Relaxed structures from a DFT study of Ti on Si's site at the Si core of the Frank partial of vacancy type in SiC (P63mc)

They can include metastable forms and reference structures, such as a clean host or a free molecule. Learned potentials proposed many of the starting structures, and made any amorphous part.

The defect in the dipole's cell (C360Si359Ti, charge +1, net moment 1 μB), relaxed in r2SCAN:
720
Lattice="15.9459 -19.0004 0.0069 16.0182 19.0004 0.1043 0 0 12.3107" pbc="T T T"
Si 21.261 -10.884 0.048
C 15.93 -9.077 0.036
Si 14.173 -8.367 0.029
Si 10.657 -5.57 0.022
C 21.25 -8.993 0.054
Si 19.467 -8.438 0.051
Si 24.794 -8.038 0.07
C 19.474 -6.551 0.068
C 14.19 -6.49 0.051
C 24.797 -6.16 0.069
Si 15.975 -5.932 0.065
Si 21.227 -5.874 0.075
C 16.023 -4.061 0.094
C 21.238 -4.011 0.088
C 10.705 -3.707 0.067
Si 17.784 -3.441 0.096
Si 12.544 -3.336 0.097
Si 22.97 -3.342 0.098
C 17.862 -1.567 0.122
C 23.081 -1.477 0.126
Si 16.121 -0.936 0.138
Si 21.303 -0.935 0.121
C 21.241 0.903 0.114
Si 19.509 1.551 0.124
C 8.985 2.865 0.121
C 24.681 3.142 0.114
C 14.289 3.41 0.15
C 19.487 3.421 0.116
Si 21.244 3.987 0.106
Si 16.025 4.057 0.134
C 10.685 5.605 0.115
Si 7.115 5.747 0.07
C 21.273 5.847 0.092
C 16.006 5.93 0.113
Si 12.453 6.375 0.115
Si 17.765 6.572 0.105
C 7.124 7.655 0.07
C 12.464 8.254 0.098
C 17.765 8.463 0.09
Si 10.655 8.681 0.091
Si 15.988 9.076 0.092
C 10.659 10.567 0.075
C 12.687 -1.51 0.172
Si 10.976 -0.869 0.227
C 16.118 0.929 0.161
Si 14.382 1.55 0.189
Si 10.73 3.746 0.15
C 11.04 0.919 0.285
Si 24.307 1.371 0.317
Si 9.22 1.024 0.396
Si 6.355 0.232 1.231
C 7.995 -3.316 1.413
Si 4.458 -2.305 1.433
C 4.492 -0.356 1.361
C 16.782 -16.754 1.491
C 18.615 -14.2 1.531
C 13.23 -14.039 1.524
Si 15.03 -13.488 1.531
C 9.728 -11.091 1.535
Si 13.282 -10.822 1.548
C 7.941 -8.383 1.513
Si 11.51 -8.145 1.548
C 6.162 -5.672 1.487
Si 7.967 -5.222 1.471
C 2.628 -2.902 1.464
Si 0.803 0.324 1.455
C 6.347 2.286 1.487
Si 2.665 2.879 1.484
Si 20.404 -13.518 1.555
C 15.037 -11.572 1.554
C 20.398 -11.587 1.579
Si 18.604 -10.998 1.568
C 18.594 -9.098 1.584
C 13.261 -8.932 1.562
C 23.922 -8.745 1.608
Si 16.824 -8.459 1.58
Si 22.114 -8.309 1.601
C 16.838 -6.57 1.601
C 22.114 -6.44 1.611
C 11.515 -6.264 1.562
Si 18.603 -5.941 1.609
Si 13.334 -5.832 1.592
Si 23.864 -5.723 1.617
C 18.638 -4.067 1.63
C 13.392 -3.983 1.632
C 23.846 -3.905 1.621
Si 15.175 -3.419 1.638
Si 20.385 -3.411 1.633
Si 9.814 -3.01 1.609
Si 25.492 -2.982 1.615
C 29.122 -2.95 1.608
Si 24.212 -1.121 1.608
C 30.912 -0.31 1.584
C 25.324 0.421 1.56
Si 27.23 0.535 1.593
Si 22.175 1.528 1.608
C 27.369 2.522 1.612
Si 29.193 3.029 1.612
Si 8.035 3.308 1.635
C 22.083 3.376 1.648
Si 23.862 3.84 1.642
C 8.026 5.219 1.621
C 23.926 5.671 1.637
C 18.639 5.93 1.644
Si 25.749 6.016 1.632
Si 9.773 6.097 1.647
Si 15.121 6.536 1.65
Si 20.412 6.506 1.636
C 9.794 7.982 1.632
Si 7.979 8.374 1.611
C 15.119 8.423 1.634
C 20.416 8.389 1.624
Si 23.99 8.73 1.625
Si 13.325 8.94 1.634
Si 18.652 9.077 1.626
C 13.315 10.842 1.618
C 18.64 10.975 1.614
Si 11.507 11.298 1.611
Si 22.199 11.419 1.611
Si 16.857 11.63 1.614
C 11.492 13.222 1.601
C 16.841 13.553 1.601
Si 13.223 14.075 1.606
Si 18.639 14.173 1.592
Si 14.984 16.748 1.588
C 15.27 -1.555 1.677
C 20.47 -1.548 1.662
Si 13.543 -0.915 1.709
Si 18.715 -0.939 1.664
C 13.564 0.926 1.739
C 18.705 0.928 1.68
Si 16.959 1.563 1.692
C 11.675 3.322 1.7
C 16.894 3.438 1.672
Si 13.405 3.99 1.685
Si 18.638 4.055 1.659
C 13.368 5.841 1.657
C 9.946 -1.178 1.796
Si 11.824 1.507 1.798
C 8.761 -0.069 2.045
C 7.28 -0.56 2.616
Si 7.179 -2.509 2.908
Si 3.569 0.306 2.935
C 14.046 -16.692 3.04
Si 15.879 -16.096 3.038
C 8.829 -5.947 3.028
Si 5.311 -4.945 3.019
C 5.344 -3.002 2.981
C 1.722 -0.325 2.982
C 3.585 2.238 3.014
Si 5.403 2.909 3.035
C 15.912 -14.173 3.064
Si 17.712 -13.556 3.074
Si 12.381 -13.296 3.067
C 17.714 -11.638 3.101
C 12.379 -11.385 3.084
Si 15.94 -10.97 3.096
Si 21.261 -10.887 3.127
Si 10.634 -10.563 3.076
C 15.931 -9.075 3.114
C 21.248 -8.998 3.134
C 10.597 -8.675 3.081
Si 14.174 -8.367 3.107
Si 19.469 -8.437 3.129
Si 8.844 -7.844 3.051
C 14.191 -6.489 3.129
C 19.477 -6.548 3.146
Si 15.976 -5.931 3.143
Si 10.657 -5.57 3.1
C 10.705 -3.706 3.145
C 26.494 -3.334 3.149
Si 28.17 -2.343 3.141
C 28.102 -0.273 3.124
Si 29.987 0.355 3.126
Si 24.6 1.239 3.134
C 5.38 4.872 3.087
Si 7.115 5.746 3.148
C 7.124 7.655 3.147
Si 19.535 11.588 3.15
C 14.148 13.489 3.146
C 19.526 13.508 3.133
Si 15.93 14.184 3.139
C 15.906 16.114 3.127
Si 17.732 16.75 3.108
Si 24.797 -8.046 3.151
C 24.8 -6.175 3.153
Si 21.231 -5.87 3.151
Si 26.52 -5.271 3.152
C 16.025 -4.061 3.172
C 21.251 -4.001 3.164
Si 17.786 -3.439 3.173
Si 12.543 -3.336 3.175
Si 22.991 -3.327 3.157
C 17.863 -1.565 3.199
C 12.685 -1.511 3.249
C 23.165 -1.424 3.157
Si 16.124 -0.936 3.215
Si 21.367 -0.91 3.184
C 16.127 0.929 3.233
C 21.345 0.924 3.209
Si 19.571 1.553 3.211
C 8.985 2.865 3.199
C 24.695 3.082 3.154
Si 26.553 3.33 3.158
C 14.291 3.41 3.226
C 19.492 3.422 3.199
Si 10.729 3.746 3.228
Si 21.244 3.99 3.193
Si 16.028 4.057 3.209
C 26.597 5.248 3.166
C 10.685 5.605 3.193
C 16.007 5.93 3.189
C 21.273 5.852 3.178
Si 23.066 6.346 3.17
Si 12.454 6.374 3.192
Si 17.766 6.571 3.181
C 23.071 8.215 3.166
C 12.465 8.252 3.176
C 17.765 8.463 3.167
Si 10.657 8.679 3.168
Si 21.316 8.962 3.162
Si 15.988 9.076 3.169
C 10.662 10.563 3.152
C 21.3 10.85 3.152
C 15.972 10.98 3.156
Si 14.174 11.547 3.156
Si 10.975 -0.869 3.304
Si 14.388 1.55 3.264
C 11.039 0.919 3.362
Si 9.219 1.024 3.474
Si 6.355 0.232 4.309
C 4.492 -0.356 4.439
Si 7.967 -5.222 4.549
C 7.995 -3.316 4.491
C 2.628 -2.902 4.542
Si 4.458 -2.305 4.511
Si 0.797 0.324 4.535
C 16.783 -16.753 4.571
C 18.615 -14.2 4.61
C 13.233 -14.036 4.602
Si 15.032 -13.486 4.608
Si 20.404 -13.518 4.633
C 15.039 -11.57 4.631
C 9.727 -11.095 4.611
Si 18.604 -10.997 4.646
Si 13.283 -10.822 4.626
C 13.261 -8.931 4.64
C 7.942 -8.38 4.591
Si 11.51 -8.144 4.626
C 11.515 -6.264 4.64
C 6.162 -5.672 4.565
C 25.361 0.423 4.636
C 6.346 2.286 4.564
Si 2.665 2.878 4.563
C 20.398 -11.589 4.658
C 18.594 -9.098 4.662
C 23.922 -8.75 4.687
Si 16.825 -8.458 4.658
Si 22.114 -8.31 4.678
C 16.84 -6.568 4.679
C 22.115 -6.44 4.688
Si 18.605 -5.938 4.687
Si 13.334 -5.832 4.67
Si 23.863 -5.719 4.69
C 18.643 -4.063 4.706
C 13.392 -3.983 4.709
C 23.844 -3.896 4.693
Si 15.175 -3.419 4.714
Si 20.392 -3.403 4.704
Si 9.814 -3.01 4.687
Si 25.497 -2.983 4.692
C 29.113 -2.936 4.682
C 20.494 -1.537 4.719
Si 24.238 -1.108 4.684
Si 18.73 -0.938 4.731
C 30.902 -0.308 4.665
Si 27.245 0.526 4.668
C 18.716 0.928 4.749
C 27.377 2.523 4.689
Si 29.197 3.031 4.689
Si 8.035 3.308 4.713
C 16.892 3.438 4.748
C 22.092 3.357 4.734
Si 23.872 3.805 4.699
Si 18.635 4.056 4.735
C 8.026 5.219 4.699
C 23.93 5.65 4.697
C 13.368 5.841 4.734
C 18.636 5.931 4.721
Si 25.75 6.01 4.706
Si 9.774 6.097 4.724
Si 15.121 6.536 4.726
Si 20.407 6.514 4.712
C 9.794 7.982 4.709
Si 7.979 8.371 4.689
C 15.12 8.422 4.711
C 20.412 8.395 4.702
Si 23.991 8.734 4.702
Si 13.326 8.938 4.711
Si 18.65 9.079 4.703
C 13.317 10.839 4.696
C 18.639 10.977 4.691
Si 11.509 11.295 4.691
Si 22.199 11.419 4.689
Si 16.856 11.631 4.692
C 11.495 13.215 4.685
C 16.84 13.554 4.679
Si 13.219 14.082 4.682
Si 18.638 14.173 4.669
Si 14.978 16.752 4.666
C 15.268 -1.555 4.751
Si 13.542 -0.915 4.784
C 13.564 0.926 4.812
Si 22.213 1.506 4.82
Si 16.966 1.563 4.762
C 11.676 3.322 4.777
Si 13.406 3.99 4.762
C 9.945 -1.178 4.873
Si 11.824 1.507 4.874
C 8.76 -0.069 5.123
C 7.28 -0.56 5.694
Si 7.179 -2.509 5.986
Si 3.569 0.306 6.013
C 14.042 -16.693 6.121
Si 15.876 -16.097 6.117
C 15.911 -14.173 6.143
Si 12.38 -13.296 6.144
Si 8.844 -7.844 6.13
C 8.829 -5.947 6.106
Si 5.311 -4.946 6.097
C 5.344 -3.002 6.059
C 1.721 -0.325 6.06
Si 24.494 1.263 6.06
C 3.584 2.237 6.093
Si 5.403 2.909 6.114
Si 17.711 -13.556 6.152
C 17.713 -11.638 6.179
C 12.38 -11.384 6.161
Si 15.939 -10.97 6.174
Si 21.261 -10.887 6.205
Si 10.634 -10.564 6.152
C 15.931 -9.076 6.191
C 21.248 -8.998 6.212
C 10.596 -8.675 6.159
Si 14.173 -8.367 6.185
Si 19.468 -8.437 6.207
Si 24.796 -8.046 6.227
C 14.19 -6.489 6.206
C 19.476 -6.548 6.223
C 24.8 -6.175 6.227
Si 15.975 -5.932 6.22
Si 21.23 -5.87 6.227
Si 10.657 -5.57 6.178
Si 26.519 -5.271 6.231
C 16.024 -4.061 6.248
C 21.248 -4.001 6.239
C 10.705 -3.706 6.222
Si 17.785 -3.44 6.246
Si 22.986 -3.324 6.228
C 26.492 -3.336 6.232
Si 28.165 -2.343 6.222
C 23.152 -1.421 6.224
C 28.083 -0.272 6.219
Si 29.977 0.356 6.211
C 24.696 3.093 6.226
Si 26.544 3.33 6.23
C 5.38 4.872 6.165
C 26.598 5.249 6.241
Si 7.115 5.746 6.226
C 21.269 5.858 6.249
Si 23.065 6.344 6.233
C 7.124 7.654 6.226
C 23.071 8.213 6.237
C 17.765 8.463 6.245
Si 10.657 8.679 6.247
Si 21.316 8.961 6.239
Si 15.988 9.076 6.247
C 10.662 10.563 6.232
C 21.3 10.85 6.229
C 15.972 10.98 6.233
Si 14.173 11.547 6.232
Si 19.535 11.588 6.227
C 14.147 13.489 6.221
C 19.527 13.507 6.211
Si 15.93 14.184 6.216
C 15.905 16.114 6.203
Si 17.731 16.749 6.185
Si 12.543 -3.336 6.252
C 17.862 -1.565 6.264
C 12.685 -1.51 6.327
Si 16.122 -0.936 6.285
Si 21.349 -0.914 6.266
C 16.123 0.93 6.302
C 21.274 0.918 6.329
Si 14.385 1.551 6.336
Si 19.532 1.553 6.301
C 8.985 2.865 6.276
C 14.289 3.41 6.303
C 19.483 3.424 6.276
Si 10.73 3.746 6.305
Si 21.233 4 6.261
Si 16.026 4.057 6.286
C 10.685 5.605 6.27
C 16.006 5.93 6.267
Si 12.454 6.374 6.27
Si 17.765 6.572 6.258
C 12.465 8.252 6.253
Si 10.975 -0.869 6.381
C 11.039 0.919 6.438
Si 9.219 1.024 6.551
Si 6.355 0.232 7.386
C 4.493 -0.357 7.516
C 6.162 -5.672 7.642
Si 7.967 -5.222 7.627
C 7.995 -3.316 7.569
C 2.628 -2.902 7.619
Si 4.458 -2.305 7.588
Si 0.798 0.323 7.612
C 6.347 2.286 7.642
Si 2.664 2.878 7.641
C 16.78 -16.755 7.65
C 18.614 -14.201 7.688
C 13.227 -14.042 7.68
Si 15.028 -13.49 7.685
Si 20.404 -13.518 7.712
C 15.037 -11.573 7.708
C 20.398 -11.588 7.737
C 9.727 -11.093 7.688
Si 18.604 -10.998 7.724
Si 13.282 -10.823 7.704
C 18.593 -9.099 7.74
C 13.261 -8.932 7.718
Si 16.824 -8.46 7.736
C 7.941 -8.384 7.668
Si 11.509 -8.146 7.704
C 11.515 -6.265 7.717
Si 13.334 -5.832 7.747
C 30.901 -0.31 7.743
C 25.245 0.45 7.708
Si 27.177 0.543 7.738
Si 23.856 3.834 7.75
Si 18.639 14.173 7.747
Si 14.98 16.748 7.742
C 23.922 -8.745 7.766
Si 22.114 -8.309 7.755
C 16.837 -6.571 7.757
C 22.113 -6.44 7.764
Si 18.601 -5.942 7.764
Si 23.862 -5.721 7.762
C 18.635 -4.069 7.782
C 13.392 -3.983 7.786
C 23.842 -3.903 7.764
Si 15.175 -3.419 7.791
Si 20.38 -3.415 7.777
Si 9.814 -3.01 7.765
Si 25.487 -2.978 7.766
C 29.118 -2.948 7.755
C 15.27 -1.554 7.827
C 20.458 -1.554 7.783
Si 24.2 -1.118 7.758
Si 18.705 -0.939 7.803
C 18.675 0.927 7.829
Si 16.941 1.563 7.841
C 27.358 2.519 7.766
Si 29.185 3.025 7.765
Si 8.036 3.308 7.79
C 16.888 3.439 7.827
C 22.069 3.386 7.801
Si 13.405 3.99 7.839
Si 18.631 4.059 7.814
C 8.026 5.219 7.777
C 23.923 5.668 7.763
C 13.368 5.841 7.812
C 18.636 5.933 7.8
Si 25.747 6.013 7.778
Si 9.774 6.097 7.802
Si 15.121 6.536 7.804
Si 20.409 6.511 7.791
C 9.794 7.982 7.787
Si 7.979 8.374 7.767
C 15.119 8.423 7.789
C 20.415 8.392 7.781
Si 23.989 8.729 7.779
Si 13.325 8.939 7.788
Si 18.652 9.078 7.781
C 13.315 10.841 7.773
C 18.639 10.976 7.769
Si 11.507 11.298 7.771
Si 22.199 11.419 7.766
Si 16.857 11.631 7.769
C 11.491 13.221 7.768
C 16.841 13.553 7.756
Si 13.221 14.076 7.758
Si 13.543 -0.915 7.861
C 13.563 0.927 7.888
Si 22.108 1.541 7.899
C 11.675 3.322 7.854
C 9.946 -1.178 7.951
Si 11.824 1.507 7.95
C 8.762 -0.069 8.2
C 7.281 -0.56 8.771
Si 24.268 1.369 9.018
C 5.345 -3.002 9.136
Si 7.179 -2.509 9.064
C 1.723 -0.326 9.136
Si 3.57 0.306 9.09
C 14.027 -16.701 9.198
Si 15.871 -16.1 9.195
C 15.907 -14.177 9.22
Si 17.709 -13.558 9.23
Si 12.374 -13.3 9.221
C 12.378 -11.387 9.239
Si 10.633 -10.567 9.23
C 10.596 -8.677 9.237
Si 8.843 -7.846 9.207
C 8.829 -5.948 9.184
Si 5.311 -4.946 9.174
C 3.585 2.237 9.17
Si 5.404 2.908 9.191
C 5.38 4.872 9.242
C 17.712 -11.64 9.257
Si 15.937 -10.973 9.252
Si 21.261 -10.884 9.284
C 15.93 -9.078 9.269
C 21.249 -8.993 9.291
Si 14.173 -8.367 9.263
Si 19.467 -8.439 9.285
Si 24.794 -8.038 9.308
C 19.474 -6.551 9.302
C 14.189 -6.49 9.284
C 24.796 -6.16 9.309
Si 15.974 -5.932 9.298
Si 21.226 -5.874 9.304
Si 10.657 -5.57 9.256
Si 26.513 -5.262 9.313
C 16.022 -4.061 9.326
C 21.237 -4.012 9.316
C 10.705 -3.706 9.3
Si 17.783 -3.442 9.326
Si 12.544 -3.335 9.33
Si 22.967 -3.34 9.288
C 26.481 -3.311 9.313
Si 28.175 -2.367 9.293
C 17.858 -1.568 9.346
C 23.075 -1.474 9.26
Si 21.294 -0.937 9.32
C 28.079 -0.321 9.278
Si 29.979 0.351 9.288
C 24.673 3.133 9.272
Si 26.515 3.333 9.294
Si 21.237 3.994 9.344
C 26.591 5.25 9.316
C 10.685 5.605 9.348
Si 7.115 5.746 9.304
C 16.006 5.931 9.345
C 21.27 5.851 9.336
Si 23.068 6.334 9.317
Si 12.453 6.374 9.348
Si 17.765 6.573 9.337
C 7.123 7.655 9.303
C 23.073 8.206 9.318
C 12.464 8.254 9.331
C 17.765 8.464 9.323
Si 10.655 8.681 9.324
Si 21.317 8.96 9.318
Si 15.988 9.076 9.325
C 10.658 10.566 9.309
C 21.301 10.848 9.307
C 15.973 10.979 9.311
Si 14.174 11.546 9.309
Si 19.536 11.587 9.305
C 14.149 13.487 9.298
C 19.527 13.507 9.288
Si 15.932 14.182 9.293
C 15.907 16.112 9.28
Si 17.733 16.748 9.262
C 12.688 -1.51 9.404
Si 16.119 -0.935 9.366
C 16.111 0.93 9.385
C 21.208 0.9 9.382
Si 14.378 1.551 9.417
Si 19.487 1.552 9.375
C 8.986 2.865 9.354
C 14.287 3.41 9.382
C 19.481 3.423 9.356
Si 10.73 3.746 9.383
Si 16.023 4.058 9.365
Si 10.977 -0.869 9.459
C 11.041 0.919 9.517
Si 9.221 1.024 9.629
Si 6.356 0.232 10.464
C 7.996 -3.317 10.647
C 4.493 -0.357 10.594
C 16.78 -16.756 10.725
C 7.941 -8.385 10.746
C 6.162 -5.673 10.72
Si 7.967 -5.222 10.704
C 2.629 -2.903 10.697
Si 4.458 -2.305 10.665
Si 0.801 0.322 10.687
C 6.347 2.286 10.72
Si 2.665 2.878 10.718
C 18.614 -14.202 10.765
C 13.219 -14.051 10.757
Si 15.024 -13.496 10.763
Si 20.404 -13.518 10.788
C 15.034 -11.577 10.786
C 20.397 -11.588 10.813
C 9.724 -11.098 10.766
Si 18.603 -10.999 10.802
Si 13.281 -10.823 10.781
C 18.593 -9.1 10.817
C 13.261 -8.932 10.795
C 23.922 -8.744 10.842
Si 16.823 -8.46 10.813
Si 22.119 -8.299 10.833
Si 11.509 -8.145 10.781
C 16.836 -6.571 10.834
C 22.123 -6.421 10.843
C 11.515 -6.264 10.795
Si 18.6 -5.943 10.842
Si 13.334 -5.832 10.825
Si 23.874 -5.683 10.844
C 23.856 -3.829 10.848
Si 9.814 -3.01 10.842
Si 25.504 -2.882 10.846
C 29.12 -2.95 10.835
Si 23.932 -1.044 10.846
C 30.904 -0.315 10.815
Ti 27.013 0.421 10.847
C 23.998 0.78 10.835
C 27.301 2.53 10.847
Si 29.164 3.007 10.845
Si 7.978 8.374 10.844
C 18.639 10.976 10.847
Si 11.508 11.298 10.846
Si 22.199 11.418 10.844
Si 16.857 11.63 10.847
C 11.494 13.219 10.839
C 16.841 13.553 10.834
Si 13.224 14.073 10.837
Si 18.639 14.172 10.824
Si 14.983 16.744 10.819
C 18.634 -4.069 10.862
C 13.392 -3.983 10.865
Si 15.175 -3.419 10.87
Si 20.381 -3.418 10.86
C 15.271 -1.554 10.908
C 20.463 -1.556 10.877
Si 13.543 -0.915 10.941
Si 18.703 -0.942 10.889
C 18.66 0.924 10.91
Si 22.091 1.466 10.888
Si 16.932 1.562 10.923
Si 8.036 3.308 10.868
C 11.675 3.322 10.933
C 22.097 3.317 10.876
C 16.886 3.439 10.905
Si 23.873 3.796 10.852
Si 13.405 3.99 10.919
Si 18.629 4.059 10.893
C 8.026 5.219 10.855
C 23.923 5.641 10.856
C 13.368 5.842 10.89
C 18.635 5.933 10.877
Si 25.745 6.006 10.861
Si 9.773 6.097 10.88
Si 15.121 6.536 10.883
Si 20.408 6.513 10.869
C 9.793 7.983 10.865
C 15.12 8.423 10.867
C 20.414 8.393 10.858
Si 23.989 8.728 10.857
Si 13.325 8.94 10.867
Si 18.651 9.078 10.859
C 13.316 10.841 10.851
C 9.947 -1.178 11.029
C 13.563 0.927 10.971
Si 11.824 1.507 11.03
C 8.762 -0.069 11.278
C 7.281 -0.56 11.849
Si 7.179 -2.509 12.141
C 5.345 -3.002 12.214
C 1.723 -0.326 12.213
Si 3.57 0.306 12.167
C 3.585 2.237 12.247
C 14.033 -16.701 12.272
Si 15.873 -16.099 12.27
C 15.908 -14.176 12.297
Si 17.71 -13.557 12.307
Si 12.377 -13.297 12.3
C 17.712 -11.639 12.334
C 12.379 -11.385 12.316
Si 15.937 -10.972 12.329
Si 10.633 -10.566 12.307
C 10.596 -8.676 12.313
Si 8.843 -7.846 12.284
C 8.829 -5.948 12.261
Si 5.311 -4.946 12.252
Si 5.404 2.909 12.268
C 5.38 4.872 12.32
Si 17.733 16.749 12.34
Si 26.515 -5.262 12.379
C 26.485 -3.309 12.376
Si 28.185 -2.37 12.38
C 28.12 -0.322 12.376
Si 29.995 0.35 12.357
Si 26.523 3.339 12.403
C 26.594 5.255 12.403
Si 23.069 6.335 12.398
C 23.073 8.207 12.396
Si 21.317 8.959 12.395
C 21.301 10.848 12.385
C 15.973 10.979 12.389
Si 14.174 11.546 12.388
Si 19.536 11.587 12.383
C 14.149 13.487 12.377
C 19.527 13.507 12.366
Si 15.932 14.182 12.371
C 15.908 16.112 12.358
